Relaxed point defects in Ag2CdSiSe4 (Pmn21)

Each is one defect in a periodic cell, named by the atoms that it adds and removes. Nearby atoms may have rearranged, and its site needn't be the most stable one. Unless it was free, the lattice is the bulk crystal's, which may come from another functional.

One Se vacancy (Ag12Cd6Se23Si6, charge +2), relaxed in r2SCAN:
47
Lattice="0 7.3476 -6.9251 8.0676 0 -6.9251 -8.0676 -7.3476 -6.9251" pbc="T T T"
Se -0.047 -2.166 -18.586
Ag -2.256 -1.415 -17.2
Se 3.795 2.101 -15.173
Se 0.346 2.976 -14.932
Se -0.024 -4.458 -14.813
Se 1.794 -1.209 -14.71
Se -1.838 -1.066 -14.649
Cd -3.955 -2.578 -13.979
Si -0.06 -2.35 -13.976
Cd 4.88 4.097 -13.905
Ag -1.628 1.612 -13.825
Ag 1.704 1.152 -13.512
Se -0.028 -2.322 -11.678
Se 3.977 4.428 -11.425
Se -4.063 -2.858 -11.297
Se -5.888 1.224 -11.315
Se -2.153 1.196 -11.256
Se -2.266 -6.222 -11.209
Se 5.868 1.224 -11.173
Ag 2.297 -1.306 -11.134
Se 2.097 1.242 -10.957
Cd -0.088 -4.784 -10.745
Si -4.05 -4.97 -10.485
Si -4.042 2.314 -10.531
Ag -5.962 -1.272 -10.391
Ag -2.133 -1.318 -10.401
Si 4.022 2.381 -10.434
Cd -0.107 2.717 -10.397
Ag 2.34 6.148 -10.347
Se -3.946 -5.147 -8.198
Se 4.104 2.35 -8.159
Se -2.036 -1.316 -7.769
Se 6.24 -1.149 -7.76
Se 1.891 6.127 -7.779
Se -0.193 2.895 -7.733
Ag -6.148 -5.979 -6.986
Cd -4.286 -2.807 -7.048
Si 0.024 5.071 -7.019
Si -0.684 -2.807 -6.834
Ag -2.216 1.224 -6.832
Ag 6.191 1.389 -6.817
Ag 2.003 1.985 -6.739
Se 0.125 -2.323 -4.827
Se -3.81 -2.905 -4.374
Se 2.126 1.275 -4.287
Cd -0.049 2.78 -3.644
Ag -1.855 -1.292 -3.412

One Se vacancy (Ag12Cd6Se23Si6, charge -2), relaxed in r2SCAN:
47
Lattice="0 7.3476 -6.9251 8.0676 0 -6.9251 -8.0676 -7.3476 -6.9251" pbc="T T T"
Se -0.009 -2.307 -18.558
Ag -2.133 -1.337 -17.168
Cd 0.13 1.712 -16.644
Se 3.933 2.256 -15.195
Se 0.056 -4.626 -14.78
Se -1.84 -1.285 -14.581
Se 1.81 -1.341 -14.616
Ag 1.492 1.443 -14.252
Ag -1.018 2.568 -14.314
Cd 3.918 4.663 -14.075
Cd -3.979 -2.755 -13.94
Si -0.031 -2.509 -13.866
Se -0.03 -2.784 -11.627
Se -2.082 1.425 -11.46
Se 2.064 1.334 -11.431
Se -2.191 -6.24 -11.33
Se 3.805 -2.836 -11.299
Se -5.709 1.071 -11.335
Se 4.019 4.484 -11.343
Se -3.867 -2.848 -11.245
Se 5.798 1.185 -11.186
Si -3.99 2.364 -10.576
Cd -0.031 2.936 -10.589
Si -3.897 -4.985 -10.487
Ag -1.663 -1.056 -10.466
Si 3.927 2.36 -10.546
Ag 1.636 -1.123 -10.41
Ag -5.89 -1.437 -10.303
Ag 2.233 6.075 -10.245
Se -3.672 -5.091 -8.194
Se 3.839 2.223 -8.248
Se 1.646 -1.399 -7.769
Se -1.928 -1.061 -7.793
Se 0.014 2.841 -7.845
Se 6.181 -1.265 -7.718
Se 1.874 6.097 -7.656
Cd -3.986 -2.651 -7.083
Ag -5.892 -5.899 -6.977
Ag 6.037 1.358 -7.014
Si -0.004 4.953 -7.003
Si -0.292 -2.498 -6.866
Ag -1.997 1.437 -6.859
Ag 1.79 1.083 -6.824
Se -0.011 -1.928 -4.593
Se 2.232 1.275 -4.205
Cd -0.047 2.634 -3.597
Ag -2.297 -1.439 -3.399

One Se vacancy (Ag12Cd6Se23Si6, charge +1, atomic moments summing to 0.6 μB), loosely relaxed in r2SCAN:
47
Lattice="0 7.3476 -6.9251 8.0676 0 -6.9251 -8.0676 -7.3476 -6.9251" pbc="T T T"
Se -0.026 -2.172 -18.579
Ag -2.237 -1.388 -17.19
Se 3.826 2.064 -15.184
Se 0.512 3.172 -14.977
Se -0.03 -4.451 -14.834
Se 1.775 -1.19 -14.682
Se -1.849 -1.047 -14.636
Cd -3.95 -2.585 -13.991
Si -0.074 -2.346 -13.976
Cd 4.911 4.044 -13.901
Ag -1.562 1.725 -13.831
Ag 1.581 1.236 -13.566
Se -0.064 -2.373 -11.688
Se 4.024 4.418 -11.419
Se -4.071 -2.859 -11.311
Se -5.873 1.22 -11.326
Se -2.251 -6.204 -11.221
Se -2.119 1.207 -11.25
Se 5.87 1.171 -11.154
Ag 2.224 -1.291 -11.115
Se 2.082 1.264 -11.002
Cd -0.065 -4.801 -10.592
Si -4.046 -4.97 -10.487
Si -4.021 2.309 -10.537
Si 4.025 2.356 -10.458
Ag -5.948 -1.261 -10.357
Ag -2.134 -1.311 -10.386
Cd -0.108 2.822 -10.408
Ag 2.273 6.095 -10.374
Se -3.94 -5.115 -8.206
Se 4.098 2.342 -8.174
Se -2.001 -1.309 -7.784
Se 6.241 -1.165 -7.763
Se 1.895 6.134 -7.783
Se -0.188 2.893 -7.722
Cd -4.21 -2.709 -7.082
Ag -6.138 -5.95 -6.993
Si 0.033 5.07 -7.015
Ag -2.205 1.161 -6.821
Ag 6.188 1.371 -6.839
Si -0.988 -3.073 -6.715
Ag 2.007 1.975 -6.734
Se 0.161 -2.298 -4.872
Se -3.877 -2.893 -4.35
Se 2.136 1.26 -4.283
Cd -0.059 2.754 -3.665
Ag -1.814 -1.409 -3.418

One Se vacancy (Ag12Cd6Se23Si6, charge -1, atomic moments summing to 0.6 μB), relaxed in r2SCAN:
47
Lattice="0 7.3476 -6.9251 8.0676 0 -6.9251 -8.0676 -7.3476 -6.9251" pbc="T T T"
Se 0.005 -2.309 -18.544
Ag -2.099 -1.377 -17.129
Se 3.912 2.249 -15.154
Se 0.099 -4.6 -14.736
Ag 1.362 1.574 -14.731
Se 1.768 -1.23 -14.568
Ag -1.116 2.677 -14.594
Se 6.2 6.073 -14.639
Se -1.851 -1.259 -14.542
Cd 3.981 4.644 -13.984
Cd -3.991 -2.761 -13.948
Si -0.041 -2.482 -13.866
Se -0.014 -2.615 -11.58
Se -2.135 1.342 -11.419
Se 2.135 1.286 -11.425
Se -2.206 -6.243 -11.274
Se 3.868 -2.852 -11.286
Se -5.756 1.091 -11.267
Se 4.047 4.458 -11.276
Se -3.939 -2.865 -11.244
Se 5.834 1.172 -11.153
Si -3.947 -4.991 -10.461
Si 3.944 2.32 -10.494
Si -3.979 2.354 -10.534
Cd 0.003 2.73 -10.544
Ag -1.908 -1.133 -10.406
Ag 1.895 -1.148 -10.38
Ag 2.172 6.019 -10.292
Cd 0.069 -5.029 -10.218
Ag -5.919 -1.425 -10.236
Se -3.736 -5.067 -8.159
Se 3.903 2.196 -8.19
Se -0.008 2.797 -7.81
Se 1.725 -1.385 -7.744
Se -1.89 -1.143 -7.739
Se 1.864 6.056 -7.689
Cd -4.053 -2.612 -7.064
Ag 6.107 1.336 -6.956
Si -0.005 4.923 -6.986
Ag -5.919 -6.019 -6.926
Si -0.165 -2.513 -6.928
Ag 1.828 1.13 -6.8
Ag -2.021 1.403 -6.824
Se -0.015 -2.163 -4.631
Se 2.209 1.239 -4.175
Cd -0.049 2.645 -3.57
Ag -2.227 -1.42 -3.396

One Ag vacancy (Ag11Cd6Se24Si6, charge -1), relaxed in r2SCAN:
47
Lattice="0 7.3476 -6.9251 8.0676 0 -6.9251 -8.0676 -7.3476 -6.9251" pbc="T T T"
Ag -2.078 -1.325 -17.294
Se 4.013 2.299 -15.136
Se -0.049 2.828 -14.801
Se 0.254 -4.526 -14.668
Se -1.858 -1.225 -14.678
Se 1.852 -1.2 -14.675
Cd -4.064 -2.672 -14.006
Si 0.003 -2.392 -13.981
Cd 4.076 4.691 -13.998
Ag -2.109 1.408 -13.864
Ag 1.882 1.339 -13.815
Se -0.024 -2.272 -11.679
Se -8.037 -2.345 -11.65
Se -5.831 1.275 -11.431
Se -4.082 -2.868 -11.296
Se 4.009 4.494 -11.295
Se -2.174 -6.115 -11.221
Se -2.185 1.231 -11.228
Se 2.201 1.227 -11.205
Se 5.92 1.226 -11.192
Cd 0.08 -4.706 -10.61
Si -4.037 -4.985 -10.462
Si -4.07 2.365 -10.512
Si 4.057 2.372 -10.482
Cd -0.007 2.673 -10.549
Ag -2.141 -1.319 -10.371
Ag 2.102 -1.334 -10.375
Ag -5.957 -1.155 -10.379
Ag 2.104 6.055 -10.254
Se -4.274 -5.158 -8.206
Se 4.084 2.258 -8.193
Se -0.022 2.823 -7.852
Se -1.878 -1.263 -7.753
Se 1.845 -1.253 -7.766
Se 6.261 -1.214 -7.717
Se 1.854 6.175 -7.671
Cd -4.066 -2.773 -7.11
Si -0.007 -2.403 -7.043
Si 0.057 4.95 -7.023
Ag -1.963 1.298 -6.874
Ag 1.931 1.329 -6.917
Ag 6.286 1.424 -6.911
Se 0.027 -2.285 -4.753
Se -4.016 -2.847 -4.39
Se 2.194 1.206 -4.33
Cd 0.048 2.662 -3.477
Ag -2.09 -1.334 -3.396

One Cd vacancy (Ag12Cd5Se24Si6, charge -2), relaxed in r2SCAN:
47
Lattice="0 7.3476 -6.9251 8.0676 0 -6.9251 -8.0676 -7.3476 -6.9251" pbc="T T T"
Se -0.014 -2.243 -18.58
Se 2.13 1.302 -18.069
Ag -2.202 -1.239 -17.29
Se 4.026 2.252 -15.139
Se 0.029 2.941 -15.008
Se -0.005 -4.489 -14.8
Se -1.818 -1.195 -14.665
Se 1.849 -1.222 -14.655
Cd 4.043 4.661 -14.068
Cd -3.966 -2.641 -13.929
Si 0.011 -2.381 -13.87
Ag -1.763 1.448 -13.852
Ag 1.754 1.388 -13.851
Se -0.005 -2.683 -11.667
Se -4.047 -2.863 -11.254
Se 4.009 4.467 -11.345
Se -2.174 -6.094 -11.169
Se -2.134 1.207 -11.237
Se 2.178 1.185 -11.23
Se 5.873 1.213 -11.208
Cd 0.007 2.678 -10.576
Si -4.019 -5.026 -10.505
Si -4.047 2.315 -10.532
Si 4.01 2.361 -10.499
Ag -1.907 -1.375 -10.425
Ag 1.912 -1.409 -10.428
Ag -5.903 -1.198 -10.377
Ag 2.15 6.073 -10.32
Se -4.047 -5.108 -8.196
Se 4.019 2.315 -8.208
Se 0 2.867 -7.852
Se -1.831 -1.235 -7.765
Se 1.862 -1.219 -7.773
Se 6.236 -1.198 -7.748
Se 1.87 6.13 -7.715
Cd -4.03 -2.698 -7.085
Si 0.022 -2.436 -7.051
Si 0.014 4.982 -7.011
Ag -1.94 1.301 -6.899
Ag 1.911 1.308 -6.885
Ag -6.15 -5.96 -6.783
Ag 6.121 1.394 -6.806
Se 0.041 -2.264 -4.747
Se -4.032 -2.872 -4.378
Se 2.113 1.256 -4.273
Cd -0.038 2.724 -3.59
Ag -2.101 -1.357 -3.426

One Cd vacancy (Ag12Cd5Se24Si6, charge -1, atomic moments summing to 0.7 μB), relaxed in r2SCAN:
47
Lattice="0 7.3476 -6.9251 8.0676 0 -6.9251 -8.0676 -7.3476 -6.9251" pbc="T T T"
Se -0.006 -2.252 -18.584
Se 2.177 1.241 -18.105
Ag -2.191 -1.281 -17.287
Se 4.006 2.252 -15.129
Se -0.002 2.94 -15.036
Se -0.015 -4.499 -14.807
Se -1.821 -1.19 -14.667
Se 1.853 -1.209 -14.652
Cd 4.056 4.665 -14.051
Cd -3.988 -2.629 -13.941
Si 0.012 -2.371 -13.903
Ag 1.736 1.432 -13.837
Ag -1.763 1.454 -13.842
Se 0.014 -2.701 -11.689
Se 3.984 4.472 -11.337
Se -2.166 -6.114 -11.154
Se -3.991 -2.846 -11.238
Se -2.126 1.22 -11.234
Se 2.181 1.171 -11.233
Se 5.86 1.199 -11.214
Cd 0.033 2.676 -10.556
Si -4.002 -5.031 -10.5
Si -4.041 2.304 -10.514
Si 4.01 2.36 -10.501
Ag -1.85 -1.382 -10.445
Ag 1.892 -1.424 -10.404
Ag -5.917 -1.252 -10.364
Ag 2.117 6.084 -10.319
Se -4.031 -5.091 -8.181
Se 4.031 2.321 -8.206
Se -1.826 -1.221 -7.777
Se 1.86 -1.225 -7.758
Se 6.236 -1.196 -7.753
Se 0.006 2.86 -7.845
Se 1.862 6.148 -7.714
Cd -4.018 -2.666 -7.078
Si 0.013 -2.43 -7.055
Si 0.013 4.985 -7.02
Ag -1.946 1.321 -6.898
Ag 1.93 1.321 -6.881
Ag -6.16 -5.909 -6.803
Ag 6.115 1.398 -6.788
Se 0.016 -2.275 -4.751
Se -4.085 -2.873 -4.366
Se 2.128 1.275 -4.271
Cd -0.057 2.706 -3.616
Ag -2.119 -1.377 -3.435

One Si vacancy (Ag12Cd6Se24Si5, charge -4), relaxed in r2SCAN:
47
Lattice="0 7.3476 -6.9251 8.0676 0 -6.9251 -8.0676 -7.3476 -6.9251" pbc="T T T"
Se 0.032 -2.292 -18.517
Ag -2.165 -1.35 -17.272
Se 3.961 2.375 -15.165
Se -0.013 -4.514 -14.833
Se 0.01 3.057 -14.771
Se -1.828 -1.247 -14.665
Se 1.888 -1.31 -14.647
Cd 3.85 4.852 -14.151
Cd -3.993 -2.676 -13.981
Ag 1.645 1.288 -13.969
Si 0.025 -2.414 -13.917
Ag -1.604 1.34 -13.866
Se 0.021 -2.389 -11.663
Se 3.981 4.533 -11.357
Se -2.219 -6.16 -11.263
Se -4.007 -2.885 -11.306
Se -5.845 1.218 -11.272
Se 2.156 1.308 -11.287
Se 5.829 1.169 -11.228
Se -2.154 1.274 -11.246
Si 4.011 2.415 -10.566
Si -4.055 -5.008 -10.478
Si -4.007 2.408 -10.517
Cd -0.007 2.925 -10.467
Cd 0.009 -4.793 -10.307
Ag -5.889 -1.276 -10.323
Ag -2.097 -1.244 -10.287
Ag 2.222 -1.204 -10.26
Ag 1.827 5.892 -10.243
Se 4.011 2.349 -8.257
Se -3.958 -5.097 -8.206
Se -1.732 -1.271 -7.782
Se 1.756 -1.213 -7.768
Se 6.251 -1.214 -7.666
Se -0.053 2.826 -7.705
Se 1.882 6.124 -7.655
Cd -3.785 -2.594 -7.145
Ag -2.141 1.118 -6.99
Ag 1.935 1.197 -6.996
Si 0.015 4.957 -6.966
Ag -6.103 -5.937 -6.935
Ag 6.088 1.36 -6.929
Se -0.012 -2.259 -4.86
Se -4.053 -2.842 -4.433
Se 2.187 1.186 -4.293
Cd -0.044 2.582 -3.708
Ag -1.879 -1.502 -3.322

One Si vacancy (Ag12Cd6Se24Si5, charge -3, atomic moments summing to 0.7 μB), relaxed in r2SCAN:
47
Lattice="0 7.3476 -6.9251 8.0676 0 -6.9251 -8.0676 -7.3476 -6.9251" pbc="T T T"
Se 0.033 -2.297 -18.521
Ag -2.163 -1.358 -17.295
Se 3.94 2.34 -15.157
Se 0.006 -4.519 -14.824
Se 0.026 3.141 -14.779
Se -1.838 -1.245 -14.682
Se 1.88 -1.287 -14.645
Cd 3.912 4.782 -14.083
Cd -3.997 -2.71 -13.995
Ag 1.601 1.304 -14
Si 0.019 -2.408 -13.938
Ag -1.588 1.364 -13.86
Se -0.017 -2.376 -11.676
Se -2.185 -6.154 -11.253
Se -4.016 -2.885 -11.315
Se -5.828 1.232 -11.275
Se 2.138 1.284 -11.283
Se 3.955 4.511 -11.313
Se 5.832 1.169 -11.21
Se -2.125 1.302 -11.239
Si -4.023 -5.003 -10.478
Si -3.996 2.419 -10.512
Si 3.999 2.379 -10.543
Cd 0.017 2.964 -10.49
Cd 0.034 -4.762 -10.333
Ag -5.892 -1.268 -10.324
Ag -2.125 -1.242 -10.291
Ag 2.125 -1.231 -10.349
Ag 1.798 5.904 -10.228
Se -3.913 -5.084 -8.198
Se 3.96 2.27 -8.225
Se 1.79 -1.276 -7.811
Se -1.756 -1.239 -7.787
Se 6.239 -1.229 -7.681
Se -0.064 2.819 -7.734
Se 1.88 6.112 -7.65
Cd -3.801 -2.575 -7.128
Ag -2.148 1.138 -6.955
Si 0.012 4.944 -6.966
Ag -6.066 -5.941 -6.941
Ag 1.879 1.161 -6.925
Ag 6.104 1.362 -6.928
Se 0.016 -2.223 -4.913
Se -4.025 -2.814 -4.399
Se 2.2 1.177 -4.261
Cd -0.039 2.591 -3.693
Ag -1.841 -1.48 -3.35

One interstitial Se atom (Ag12Cd6Se25Si6, charge -2), loosely relaxed in r2SCAN:
49
Lattice="0 7.3476 -6.9251 8.0676 0 -6.9251 -8.0676 -7.3476 -6.9251" pbc="T T T"
Se 2.167 1.204 -17.923
Ag -2.271 -1.137 -17.576
Se -1.895 -2.35 -15.227
Ag -2.212 0.254 -15.128
Se 3.973 2.458 -15.01
Se 2.232 -1.753 -14.789
Se 0.307 -4.617 -14.485
Se -0.117 3.124 -14.485
Ag 2.147 0.857 -14.195
Cd -4.131 -2.913 -13.884
Si 0.09 -2.187 -13.869
Cd 3.942 4.851 -13.93
Se -0.25 0.101 -13.512
Se 8.008 5.012 -11.683
Se -0.003 -2.577 -11.542
Se 2.243 1.314 -11.407
Se -2.342 1.367 -11.357
Se -2.179 -6.016 -11.324
Se 3.865 4.522 -11.256
Se -3.862 -2.786 -11.241
Se 3.902 -2.767 -11.223
Se 5.926 1.332 -11.142
Cd -0.047 2.694 -11.001
Si -4.019 -4.914 -10.48
Ag -5.958 -1.43 -10.449
Ag 1.826 -1.086 -10.378
Si 4.005 2.387 -10.439
Si -4.063 2.461 -10.378
Ag -1.684 -0.976 -10.336
Ag 2.071 6.211 -10.241
Cd -0.003 -4.794 -10.142
Se -3.873 -5.179 -8.205
Se 3.902 2.044 -8.173
Se -0.041 2.967 -8.09
Se 6.21 -1.169 -7.71
Se 1.852 -0.97 -7.738
Se -1.872 -0.941 -7.714
Se 1.907 6.091 -7.649
Si -0.009 -2.085 -7.016
Ag 6.229 1.442 -7.039
Si -0.009 4.974 -7.042
Cd -3.616 -2.862 -6.935
Ag 1.656 1.548 -6.756
Ag -1.881 1.609 -6.795
Ag -5.893 -6.108 -6.682
Se -0.018 -2.061 -4.698
Se 2.137 1.365 -4.225
Ag -2.201 -1.257 -3.397
Cd -0.049 2.78 -3.223

One interstitial Se atom (Ag12Cd6Se25Si6, charge -1, atomic moments summing to 0.7 μB), loosely relaxed in r2SCAN:
49
Lattice="0 7.3476 -6.9251 8.0676 0 -6.9251 -8.0676 -7.3476 -6.9251" pbc="T T T"
Se 2.176 1.19 -17.938
Ag -2.258 -1.24 -17.552
Se -1.998 -2.241 -15.072
Ag -2.302 0.312 -15.142
Se 4.034 2.406 -15.014
Se 2.23 -1.573 -14.695
Se 0.31 -4.51 -14.617
Se -0.025 3.083 -14.55
Ag 2.023 1.069 -14.122
Cd 3.993 4.824 -13.964
Cd -4.275 -2.983 -13.859
Si 0.09 -2.193 -13.867
Se -0.294 0.105 -13.604
Se 8.046 5.042 -11.662
Se -0.003 -2.532 -11.561
Se 2.182 1.295 -11.351
Se -2.318 1.364 -11.367
Se -2.185 -6.07 -11.28
Se 3.855 4.492 -11.288
Se -3.887 -2.812 -11.24
Se 3.926 -2.79 -11.209
Se 5.905 1.295 -11.175
Cd -0.07 2.731 -10.856
Si -4.027 -4.928 -10.467
Si 3.996 2.367 -10.47
Ag -5.929 -1.42 -10.371
Ag 1.902 -1.149 -10.373
Ag -1.796 -1.018 -10.382
Si -4.052 2.432 -10.387
Cd 0.001 -4.782 -10.231
Ag 2.077 6.166 -10.236
Se -3.949 -5.121 -8.181
Se 3.97 2.022 -8.201
Se -0.021 2.97 -8.029
Se -1.809 -1.015 -7.752
Se 6.224 -1.136 -7.704
Se 1.9 -0.992 -7.738
Se 1.891 6.123 -7.65
Si 0.06 -2.126 -7.022
Ag 6.302 1.483 -6.991
Si -0.013 5.003 -7.026
Cd -3.629 -2.799 -6.919
Ag -1.841 1.515 -6.821
Ag 1.735 1.541 -6.784
Ag -6.001 -6.071 -6.68
Se -0.007 -2.077 -4.711
Se 2.163 1.315 -4.242
Ag -2.187 -1.266 -3.39
Cd -0.022 2.734 -3.377

One interstitial Ag atom (Ag13Cd6Se24Si6, charge +1), relaxed in r2SCAN:
49
Lattice="0 7.3476 -6.9251 8.0676 0 -6.9251 -8.0676 -7.3476 -6.9251" pbc="T T T"
Se 0.013 -2.25 -18.617
Se 2.169 1.236 -18.058
Ag -2.162 -1.357 -17.391
Se 4.06 2.241 -15.105
Se 0.023 -4.461 -14.816
Se -1.888 -1.168 -14.802
Se -0.045 2.827 -14.76
Se 1.847 -1.21 -14.68
Cd -4.009 -2.676 -14.118
Si -0.071 -2.319 -14.036
Cd 4.07 4.659 -14.028
Ag -2.026 1.329 -13.813
Ag 1.906 1.347 -13.818
Ag 1.933 -3.624 -12.487
Se -0.204 -2.176 -11.718
Se -4.081 -2.898 -11.412
Se 3.972 4.458 -11.351
Se -2.201 -6.148 -11.272
Se -2.159 1.148 -11.211
Se 2.216 1.149 -11.236
Se 5.916 1.25 -11.245
Si -4.058 -5 -10.556
Cd 0.051 2.612 -10.585
Cd -0.158 -4.623 -10.483
Ag 2.112 -1.448 -10.458
Si -3.965 2.328 -10.453
Si 4.037 2.353 -10.517
Ag 2.107 6.045 -10.365
Ag -5.936 -1.386 -10.329
Ag -2.39 -1.333 -10.24
Se -4.088 -5.054 -8.259
Se 4.024 2.259 -8.233
Se 0.079 2.88 -7.902
Se 1.881 -1.282 -7.835
Se 1.865 6.131 -7.778
Se 6.229 -1.213 -7.748
Se -1.768 -1.138 -7.734
Cd -3.885 -2.629 -7.229
Si 0.041 -2.391 -7.051
Si 0.02 4.981 -7.051
Ag 1.913 1.242 -6.948
Ag -1.848 1.449 -6.882
Ag 6.16 1.367 -6.942
Ag -6.172 -6.096 -6.848
Se 0.038 -2.34 -4.769
Se -3.832 -2.892 -4.385
Se 2.166 1.197 -4.345
Cd 0.028 2.696 -3.692
Ag -1.909 -1.209 -3.402

One interstitial Cd atom (Ag12Cd7Se24Si6, charge +2), relaxed in r2SCAN:
49
Lattice="0 7.3476 -6.9251 8.0676 0 -6.9251 -8.0676 -7.3476 -6.9251" pbc="T T T"
Se 2.139 1.226 -18.122
Ag -2.249 -1.374 -17.346
Se 3.947 2.137 -15.118
Se -0.199 -4.469 -14.815
Se 1.61 -1.239 -14.786
Se -0.044 2.919 -14.753
Se -2.134 -1.196 -14.736
Si -0.287 -2.3 -14.074
Cd -4.232 -2.713 -13.977
Cd 4.153 4.516 -13.98
Ag 1.777 1.242 -13.838
Ag -2.029 1.234 -13.745
Cd 2.352 -3.338 -13.301
Se 0.036 -2.34 -11.762
Se 7.988 5.129 -11.693
Se -4.002 -2.813 -11.289
Se 2.165 1.211 -11.259
Se 5.844 1.264 -11.264
Se 3.89 4.484 -11.335
Se -2.266 -6.149 -11.178
Se -2.123 1.172 -11.165
Si -4.096 -4.935 -10.512
Cd -0.134 -4.703 -10.519
Si -4.012 2.263 -10.457
Si 3.991 2.385 -10.507
Cd 0.067 2.712 -10.538
Ag -5.992 -1.37 -10.425
Ag 2.179 -1.269 -10.41
Ag -2.018 -1.384 -10.324
Ag 2.071 6.126 -10.327
Se -4.178 -5.085 -8.176
Se 3.993 2.289 -8.225
Se 0.06 2.884 -7.87
Se 6.161 -1.251 -7.801
Se 2.105 -1.244 -7.804
Se -1.617 -1.079 -7.783
Se 1.774 6.188 -7.751
Si 0.227 -2.251 -7.083
Si -0.048 4.998 -7.05
Cd -2.623 -3.315 -6.879
Ag 6.016 1.248 -6.853
Ag 1.931 1.287 -6.885
Ag -1.919 1.51 -6.893
Ag -6.397 -6.026 -6.829
Se 0.042 -2.263 -4.794
Se -3.903 -2.949 -4.429
Se 2.115 1.291 -4.282
Cd -0.078 2.737 -3.675
Ag -1.968 -1.188 -3.453

One interstitial Cd atom (Ag12Cd7Se24Si6, charge +1, atomic moments summing to 0.6 μB), relaxed in r2SCAN:
49
Lattice="0 7.3476 -6.9251 8.0676 0 -6.9251 -8.0676 -7.3476 -6.9251" pbc="T T T"
Se -0.021 -2.24 -18.612
Se 2.142 1.238 -18.061
Ag -2.188 -1.353 -17.362
Se 3.97 2.06 -15.009
Se -0.139 -4.45 -14.845
Se -2.099 -1.174 -14.751
Se 1.627 -1.196 -14.759
Se -0.083 2.911 -14.768
Si -0.251 -2.294 -14.084
Cd -4.203 -2.683 -14.025
Cd 4.137 4.504 -14.021
Ag 1.724 1.282 -13.805
Ag -2.13 1.279 -13.748
Cd 2.463 -3.296 -13.237
Se -0.041 -2.32 -11.764
Se -4.033 -2.879 -11.361
Se 3.94 4.481 -11.351
Se -2.216 -6.174 -11.298
Se 2.154 1.211 -11.238
Se 5.856 1.254 -11.233
Se -2.183 1.18 -11.146
Si -4.083 -5.027 -10.611
Cd 0.019 2.691 -10.574
Cd -0.135 -4.694 -10.533
Si 3.993 2.385 -10.51
Ag -5.935 -1.368 -10.388
Ag 2.082 -1.299 -10.428
Ag -2.126 -1.394 -10.332
Si -4.034 2.291 -10.342
Ag 2.106 6.098 -10.337
Se -4.17 -5.086 -8.309
Se 3.963 2.293 -8.233
Se 0.026 2.929 -7.907
Se 2.065 -1.265 -7.813
Se 6.164 -1.226 -7.752
Se -1.656 -1.108 -7.793
Se 1.784 6.22 -7.761
Si 0.183 -2.275 -7.1
Ag 1.843 1.276 -6.98
Ag 6.062 1.319 -6.951
Si -0.033 5.027 -7.043
Ag -1.834 1.437 -6.862
Ag -6.272 -5.986 -6.811
Cd -2.746 -3.292 -6.738
Se 0.059 -2.28 -4.807
Se 2.106 1.219 -4.396
Se -3.904 -2.88 -4.101
Cd -0.025 2.705 -3.694
Ag -1.911 -1.19 -3.411

One interstitial Si atom (Ag12Cd6Se24Si7, charge +4), loosely relaxed in r2SCAN:
49
Lattice="0 7.3476 -6.9251 8.0676 0 -6.9251 -8.0676 -7.3476 -6.9251" pbc="T T T"
Se 0.045 -2.114 -18.541
Se 2.147 1.347 -17.879
Ag -2.179 -1.506 -17.224
Se 4.226 2.204 -15.08
Se -0.088 -4.6 -14.826
Se -0.003 2.871 -14.753
Se 1.86 -1.23 -14.724
Se -1.826 -1.224 -14.637
Cd -4.082 -2.65 -14.241
Si 0 -2.442 -14.139
Ag 2.004 1.387 -13.959
Cd 4.136 4.629 -13.905
Ag -1.911 1.33 -13.777
Si 2.07 -4.021 -12.102
Se 0.317 -2.556 -11.754
Se -3.879 -3.03 -11.465
Se 2.207 1.183 -11.359
Se 5.835 1.28 -11.292
Se 3.872 4.512 -11.261
Se -2.33 -6.329 -11.226
Se -2.055 1.02 -11.205
Si -4.171 -5.154 -10.566
Cd 0.097 2.598 -10.579
Si 3.981 2.384 -10.511
Si -3.795 2.204 -10.398
Ag 1.938 6.056 -10.278
Ag -5.808 -1.899 -10.238
Ag -2.327 -1.476 -10.169
Ag 2.191 -1.129 -10.19
Cd -1.181 -4.229 -10.144
Se -3.986 -5.048 -8.243
Se 3.895 2.24 -8.223
Se 0.19 3.063 -7.919
Se 6.2 -1.168 -7.669
Se -1.674 -1.038 -7.732
Se 1.881 6.348 -7.684
Se 1.949 -1.294 -7.644
Cd -3.849 -2.505 -7.524
Si 0.051 -2.37 -6.974
Si 0.045 5.127 -6.981
Ag 1.762 1.248 -6.898
Ag 5.978 1.388 -6.871
Ag -1.606 1.587 -6.852
Ag -6.098 -5.847 -6.8
Se -0.111 -2.353 -4.696
Se -4.013 -3.026 -4.544
Se 1.985 1.21 -4.286
Cd -0.123 2.782 -3.731
Ag -1.808 -1.026 -3.275

One interstitial Si atom (Ag12Cd6Se24Si7, charge +3, atomic moments summing to 0.7 μB), loosely relaxed in r2SCAN:
49
Lattice="0 7.3476 -6.9251 8.0676 0 -6.9251 -8.0676 -7.3476 -6.9251" pbc="T T T"
Se 0.048 -2.118 -18.566
Se 2.108 1.437 -17.913
Ag -2.154 -1.497 -17.219
Se 4.198 2.204 -15.042
Se -0.13 -4.566 -14.841
Se -0.015 2.86 -14.761
Se 1.861 -1.246 -14.715
Se -1.848 -1.207 -14.638
Cd -4.07 -2.688 -14.224
Si -0.024 -2.43 -14.11
Ag 1.975 1.358 -13.96
Cd 4.132 4.623 -13.924
Ag -1.901 1.325 -13.744
Si 2.12 -3.924 -12.246
Se 0.282 -2.472 -11.746
Se -3.885 -3.01 -11.458
Se 2.198 1.192 -11.354
Se 5.847 1.274 -11.28
Se 3.909 4.505 -11.271
Se -2.322 -6.315 -11.243
Se -2.123 1.049 -11.176
Si -4.152 -5.128 -10.561
Cd 0.054 2.565 -10.555
Si 3.986 2.375 -10.515
Si -3.871 2.253 -10.366
Ag -5.81 -1.804 -10.261
Ag 1.978 6.043 -10.282
Cd -1.097 -4.236 -10.208
Ag -2.301 -1.463 -10.169
Ag 2.206 -1.127 -10.191
Se -3.963 -5.054 -8.256
Se 3.904 2.218 -8.235
Se 0.193 3.011 -7.904
Se 6.211 -1.196 -7.706
Se -1.703 -1.076 -7.704
Se 1.893 6.287 -7.692
Se 1.937 -1.299 -7.647
Cd -3.869 -2.554 -7.41
Si 0.048 -2.388 -6.97
Si 0.052 5.088 -7.008
Ag -6.122 -5.872 -6.908
Ag 5.985 1.344 -6.884
Ag -1.629 1.543 -6.857
Ag 1.797 1.231 -6.847
Se -0.057 -2.379 -4.693
Se -3.965 -2.953 -4.411
Se 1.995 1.221 -4.252
Cd -0.126 2.802 -3.719
Ag -1.826 -1.075 -3.325
